Relaxed structures from a DFT study of Ni(CH3N(CH2)CH2CH2N(CH3)CH3)Cl2 adsorbed on Ni/Si-terminated NiSi(111)

They can include metastable forms and reference structures, such as a clean host or a free molecule. Learned potentials proposed many of the starting structures, and made any amorphous part.

A slab (C6Cl2H15N2Ni57Si64), relaxed in rev-vdW-DF2 with the first 68 atoms held:
146
Lattice="12.7812 0 0 -2.3901 12.0786 0 0 0 27.5" pbc="T T F"
Si 12.391 1.375 6
Si 5.402 4.395 6
Si 11.195 7.415 6
Si 4.207 10.434 6
Ni 7.761 0.351 6.214
Ni 0.773 3.371 6.214
Ni 6.566 6.391 6.214
Ni -0.422 9.41 6.214
Si 2.795 2.331 6.349
Si 8.588 5.351 6.349
Si 1.6 8.37 6.349
Si 7.393 11.39 6.349
Si 8.068 2.721 6.425
Si 1.08 5.741 6.425
Si 6.873 8.76 6.425
Si -0.115 11.78 6.425
Ni 10.09 1.681 6.56
Ni 3.102 4.701 6.56
Ni 8.895 7.721 6.56
Ni 1.907 10.74 6.56
Si 5.46 0.657 6.774
Si 11.253 3.677 6.774
Si 4.265 6.697 6.774
Si 10.058 9.716 6.774
Ni 4.741 2.824 7.511
Ni 10.534 5.844 7.511
Ni 3.546 8.863 7.511
Ni 9.339 11.883 7.511
Ni 1.213 1.257 7.78
Ni 7.007 4.277 7.78
Ni 0.018 7.296 7.78
Ni 5.811 10.316 7.78
Si 7.483 0.404 8.517
Si 0.494 3.424 8.517
Si 6.288 6.443 8.517
Si -0.701 9.463 8.517
Ni 8.646 2.4 8.731
Ni 1.658 5.42 8.731
Ni 7.451 8.439 8.731
Ni 0.463 11.459 8.731
Si 10.668 1.36 8.866
Si 3.16 1.75 8.942
Si 3.68 4.379 8.866
Si 8.953 4.77 8.942
Si 9.473 7.399 8.866
Si 1.965 7.789 8.942
Si 2.485 10.419 8.866
Si 7.758 10.809 8.942
Ni 5.182 0.71 9.077
Ni 10.975 3.73 9.077
Ni 3.987 6.749 9.077
Ni 9.78 9.769 9.077
Si 6.345 2.706 9.291
Si -0.643 5.725 9.291
Si 5.15 8.745 9.291
Si -1.838 11.765 9.291
Ni -0.167 1.853 10.028
Ni 5.627 4.873 10.028
Ni -1.362 7.892 10.028
Ni 4.432 10.912 10.028
Ni 9.087 0.286 10.296
Ni 2.099 3.305 10.296
Ni 7.892 6.325 10.296
Ni 0.903 9.345 10.296
Si 8.368 2.453 11.033
Si 1.38 5.472 11.033
Si 7.173 8.492 11.033
Si 0.185 11.512 11.033
Ni 3.75 1.401 11.214
Ni 9.514 4.446 11.231
Ni 2.533 7.489 11.279
Ni 8.297 10.504 11.277
Si 11.033 0.785 11.444
Si 11.544 3.395 11.406
Si 4.537 6.386 11.42
Si 10.326 9.426 11.439
Si 2.839 9.876 11.415
Si 5.773 0.355 11.487
Si 4.034 3.768 11.487
Si 9.81 6.822 11.491
Ni 4.841 8.767 11.534
Ni 6.055 2.719 11.574
Ni -0.941 5.763 11.574
Ni -2.122 11.793 11.576
Si 0.236 7.747 11.745
Si 1.461 1.712 11.78
Si 7.223 4.751 11.787
Si 5.994 10.799 11.837
Ni 0.714 3.889 12.525
Ni 6.485 6.937 12.539
Ni 7.69 0.959 12.621
Ni -0.497 9.93 12.57
Ni 9.97 2.351 12.815
Ni 2.942 5.309 12.851
Ni 8.719 8.384 12.881
Ni 1.772 11.37 12.873
Ni 11.513 0.422 13.639
Si 3.481 1.374 13.587
Si 9.167 4.363 13.636
Ni 3.299 9.367 13.566
Ni 4.532 3.482 13.73
Ni 10.291 6.468 13.703
Si 2.137 7.316 13.654
Si 7.905 10.422 13.657
Si 5.312 8.446 13.832
Si -0.57 5.308 13.935
Ni -0.191 7.579 13.912
Si -1.711 11.395 13.936
Ni 1.066 1.588 13.958
Si 6.54 2.496 13.951
Si 11.911 2.806 13.989
Ni 6.828 4.736 13.978
Si 4.864 5.881 14.02
Si 10.694 8.854 14.029
Ni 5.528 10.744 14.056
Si 9.326 0.58 14.226
Si 1.097 9.521 14.207
Si 2.295 3.496 14.256
Si 8.101 6.582 14.256
Si 3.263 11.418 14.62
Ni 7.2 0.826 15.285
H 2.843 0.203 15.881
C 1.217 9.86 16.093
Cl 9.485 1.101 16.323
H 5.948 8.383 16.38
N 2.105 11.039 16.366
H 1.665 8.954 16.527
H 3.78 9.052 16.606
H 0.24 10.017 16.581
C 3.614 0.129 16.658
H 4.21 1.048 16.699
Cl 6.368 2.086 16.875
H 7.289 9.375 17.014
C 6.268 9.021 17.219
N 5.367 10.16 17.363
C 3.988 9.688 17.485
C 2.957 10.815 17.586
H 0.727 12.042 17.629
H 3.443 11.777 17.789
H 6.287 8.389 18.135
H 3.889 9.032 18.381
H 2.255 10.614 18.413
H 6.851 11.202 18.411
C 5.786 10.959 18.514
H 5.238 11.909 18.57
H 5.644 10.401 19.467

A slab (C6Cl2H15N2Ni57Si64), relaxed in rev-vdW-DF2 with the first 68 atoms held:
146
Lattice="12.7812 0 0 -2.3901 12.0786 0 0 0 27.5" pbc="T T F"
Si 12.391 1.375 6
Si 5.402 4.395 6
Si 11.195 7.415 6
Si 4.207 10.434 6
Ni 7.761 0.351 6.214
Ni 0.773 3.371 6.214
Ni 6.566 6.391 6.214
Ni -0.422 9.41 6.214
Si 2.795 2.331 6.349
Si 8.588 5.351 6.349
Si 1.6 8.37 6.349
Si 7.393 11.39 6.349
Si 8.068 2.721 6.425
Si 1.08 5.741 6.425
Si 6.873 8.76 6.425
Si -0.115 11.78 6.425
Ni 10.09 1.681 6.56
Ni 3.102 4.701 6.56
Ni 8.895 7.721 6.56
Ni 1.907 10.74 6.56
Si 5.46 0.657 6.774
Si 11.253 3.677 6.774
Si 4.265 6.697 6.774
Si 10.058 9.716 6.774
Ni 4.741 2.824 7.511
Ni 10.534 5.844 7.511
Ni 3.546 8.863 7.511
Ni 9.339 11.883 7.511
Ni 1.213 1.257 7.78
Ni 7.007 4.277 7.78
Ni 0.018 7.296 7.78
Ni 5.811 10.316 7.78
Si 7.483 0.404 8.517
Si 0.494 3.424 8.517
Si 6.288 6.443 8.517
Si -0.701 9.463 8.517
Ni 8.646 2.4 8.731
Ni 1.658 5.42 8.731
Ni 7.451 8.439 8.731
Ni 0.463 11.459 8.731
Si 10.668 1.36 8.866
Si 3.16 1.75 8.942
Si 3.68 4.379 8.866
Si 8.953 4.77 8.942
Si 9.473 7.399 8.866
Si 1.965 7.789 8.942
Si 2.485 10.419 8.866
Si 7.758 10.809 8.942
Ni 5.182 0.71 9.077
Ni 10.975 3.73 9.077
Ni 3.987 6.749 9.077
Ni 9.78 9.769 9.077
Si 6.345 2.706 9.291
Si -0.643 5.725 9.291
Si 5.15 8.745 9.291
Si -1.838 11.765 9.291
Ni -0.167 1.853 10.028
Ni 5.627 4.873 10.028
Ni -1.362 7.892 10.028
Ni 4.432 10.912 10.028
Ni 9.087 0.286 10.296
Ni 2.099 3.305 10.296
Ni 7.892 6.325 10.296
Ni 0.903 9.345 10.296
Si 8.368 2.453 11.033
Si 1.38 5.472 11.033
Si 7.173 8.492 11.033
Si 0.185 11.512 11.033
Ni 9.523 4.447 11.229
Ni 8.33 10.474 11.219
Ni 3.724 1.443 11.252
Ni 2.505 7.492 11.296
Si 5.746 0.376 11.408
Si 11.518 3.37 11.41
Si 4.527 6.42 11.419
Si 10.352 9.416 11.418
Si 11.019 0.758 11.484
Si 4.03 3.821 11.466
Si 9.84 6.798 11.471
Si 2.842 9.845 11.458
Ni 6.046 2.747 11.573
Ni -0.91 5.748 11.611
Ni 4.857 8.785 11.567
Ni -2.132 11.779 11.565
Si 1.438 1.696 11.747
Si 7.237 4.741 11.787
Si 0.226 7.762 11.791
Si 6.045 10.782 11.785
Ni 7.686 0.886 12.537
Ni 0.671 3.873 12.546
Ni 6.493 6.92 12.534
Ni -0.489 9.946 12.598
Ni 9.914 2.303 12.839
Ni 8.737 8.346 12.834
Ni 1.761 11.4 12.81
Ni 2.916 5.401 12.875
Si 3.396 1.347 13.642
Si 9.205 4.36 13.624
Si 8.015 10.407 13.62
Ni 11.487 0.446 13.724
Ni 4.513 3.478 13.676
Ni 10.32 6.46 13.69
Ni 3.318 9.517 13.675
Ni 1.023 1.595 13.91
Si 6.446 2.337 13.934
Si 5.242 8.375 13.908
Si -1.763 11.396 13.928
Si 11.845 2.824 13.991
Ni 6.843 4.621 13.978
Si -0.523 5.32 14.043
Si 4.905 5.847 13.993
Si 2.303 7.439 14.041
Ni -0.138 7.693 13.985
Si 10.674 8.843 13.979
Ni 5.651 10.655 13.972
Si 3.708 11.882 14.002
Si 2.307 3.545 14.143
Si 9.271 0.495 14.248
Si 8.1 6.529 14.228
Si 1.109 9.695 14.298
Ni 1.063 6.057 15.46
H -0.17 10.998 16
C 0.821 10.47 16.061
H 1.589 11.256 16.149
Cl 1.962 3.81 16.233
H -0.39 8.305 16.251
Cl 2.925 7.066 16.377
H 10.81 6.844 16.541
H 10.918 5.087 16.774
C 11.145 6.06 17.232
N 0.916 9.591 17.192
C -0.192 8.664 17.281
N -0.185 6.162 17.473
H -1.128 9.177 17.61
H -0.064 4.109 17.966
C 0.124 7.448 18.148
H 10.586 6.151 18.184
H 2.137 10.864 18.323
C 0.199 5.081 18.398
H 1.199 7.441 18.374
C 1.221 10.27 18.441
H 1.28 5.118 18.585
H 0.398 10.95 18.762
H -0.433 7.478 19.107
H 1.392 9.536 19.241
H -0.335 5.197 19.362

A slab (C6Cl2H15N2Ni57Si64), relaxed in rev-vdW-DF2 with the first 68 atoms held:
146
Lattice="12.7812 0 0 -2.3901 12.0786 0 0 0 27.5" pbc="T T F"
Si 12.391 1.375 6
Si 5.402 4.395 6
Si 11.195 7.415 6
Si 4.207 10.434 6
Ni 7.761 0.351 6.214
Ni 0.773 3.371 6.214
Ni 6.566 6.391 6.214
Ni -0.422 9.41 6.214
Si 2.795 2.331 6.349
Si 8.588 5.351 6.349
Si 1.6 8.37 6.349
Si 7.393 11.39 6.349
Si 8.068 2.721 6.425
Si 1.08 5.741 6.425
Si 6.873 8.76 6.425
Si -0.115 11.78 6.425
Ni 10.09 1.681 6.56
Ni 3.102 4.701 6.56
Ni 8.895 7.721 6.56
Ni 1.907 10.74 6.56
Si 5.46 0.657 6.774
Si 11.253 3.677 6.774
Si 4.265 6.697 6.774
Si 10.058 9.716 6.774
Ni 4.741 2.824 7.511
Ni 10.534 5.844 7.511
Ni 3.546 8.863 7.511
Ni 9.339 11.883 7.511
Ni 1.213 1.257 7.78
Ni 7.007 4.277 7.78
Ni 0.018 7.296 7.78
Ni 5.811 10.316 7.78
Si 7.483 0.404 8.517
Si 0.494 3.424 8.517
Si 6.288 6.443 8.517
Si -0.701 9.463 8.517
Ni 8.646 2.4 8.731
Ni 1.658 5.42 8.731
Ni 7.451 8.439 8.731
Ni 0.463 11.459 8.731
Si 10.668 1.36 8.866
Si 3.16 1.75 8.942
Si 3.68 4.379 8.866
Si 8.953 4.77 8.942
Si 9.473 7.399 8.866
Si 1.965 7.789 8.942
Si 2.485 10.419 8.866
Si 7.758 10.809 8.942
Ni 5.182 0.71 9.077
Ni 10.975 3.73 9.077
Ni 3.987 6.749 9.077
Ni 9.78 9.769 9.077
Si 6.345 2.706 9.291
Si -0.643 5.725 9.291
Si 5.15 8.745 9.291
Si -1.838 11.765 9.291
Ni -0.167 1.853 10.028
Ni 5.627 4.873 10.028
Ni -1.362 7.892 10.028
Ni 4.432 10.912 10.028
Ni 9.087 0.286 10.296
Ni 2.099 3.305 10.296
Ni 7.892 6.325 10.296
Ni 0.903 9.345 10.296
Si 8.368 2.453 11.033
Si 1.38 5.472 11.033
Si 7.173 8.492 11.033
Si 0.185 11.512 11.033
Ni 9.536 4.436 11.229
Ni 2.531 7.469 11.217
Ni 3.712 1.447 11.252
Ni 8.325 10.511 11.288
Si 5.735 0.371 11.43
Si 11.032 0.796 11.376
Si 11.568 3.398 11.439
Si 4.046 3.809 11.445
Si 4.57 6.429 11.39
Si 10.327 9.402 11.425
Si 9.831 6.796 11.494
Si 2.82 9.845 11.496
Ni -2.14 11.77 11.528
Ni 6.06 2.744 11.584
Ni -0.915 5.745 11.597
Ni 4.85 8.792 11.572
Si 7.247 4.743 11.794
Si 0.241 7.771 11.786
Si 6.027 10.777 11.761
Si 1.419 1.721 11.867
Ni 6.513 6.923 12.531
Ni -0.5 9.951 12.533
Ni 7.677 0.883 12.584
Ni 0.672 3.943 12.696
Ni 9.919 2.289 12.797
Ni 2.977 5.401 12.776
Ni 8.738 8.346 12.872
Ni 1.735 11.42 12.874
Ni 11.461 0.333 13.532
Si 3.448 1.442 13.632
Si 9.239 4.363 13.623
Si 2.19 7.412 13.615
Ni 4.541 3.511 13.675
Ni 10.337 6.471 13.724
Ni 3.296 9.514 13.714
Si 7.901 10.368 13.662
Si -1.733 11.421 13.842
Si 5.221 8.36 13.931
Ni 5.592 10.635 13.927
Si 6.464 2.364 13.952
Si 11.747 2.595 14.011
Ni 6.869 4.631 13.986
Si -0.423 5.495 14.004
Si 4.934 5.871 13.99
Ni -0.145 7.738 13.982
Si 10.675 8.88 14.02
Si 3.69 11.903 14.033
Ni 1.114 1.673 14.145
Si 9.271 0.529 14.253
Si 2.377 3.76 14.265
Si 8.103 6.535 14.26
Si 1.099 9.615 14.264
Ni 0.158 3.777 15.457
H 8.674 2.12 16.029
C 9.144 1.124 16.081
Cl 2.32 4.688 16.253
H 8.517 11.278 16.287
Cl 1.099 1.643 16.438
H 9.96 3.807 16.429
H 10.825 6.004 16.358
H 8.473 0.474 16.685
N 10.479 1.229 16.665
H -0.313 6.361 16.958
C 8.55 11.996 17.119
N 11.845 4.342 17.207
C 11.549 5.796 17.158
C 10.518 3.66 17.369
H 9.589 12.066 17.465
C 10.539 2.187 17.771
H 7.906 11.604 17.937
H 11.118 6.123 18.124
H 9.975 4.219 18.156
H 11.447 1.964 18.346
H 0.319 3.116 18.432
C -0.098 4.127 18.416
H 0.733 4.84 18.398
H 9.684 2.012 18.463
H -0.703 4.307 19.323
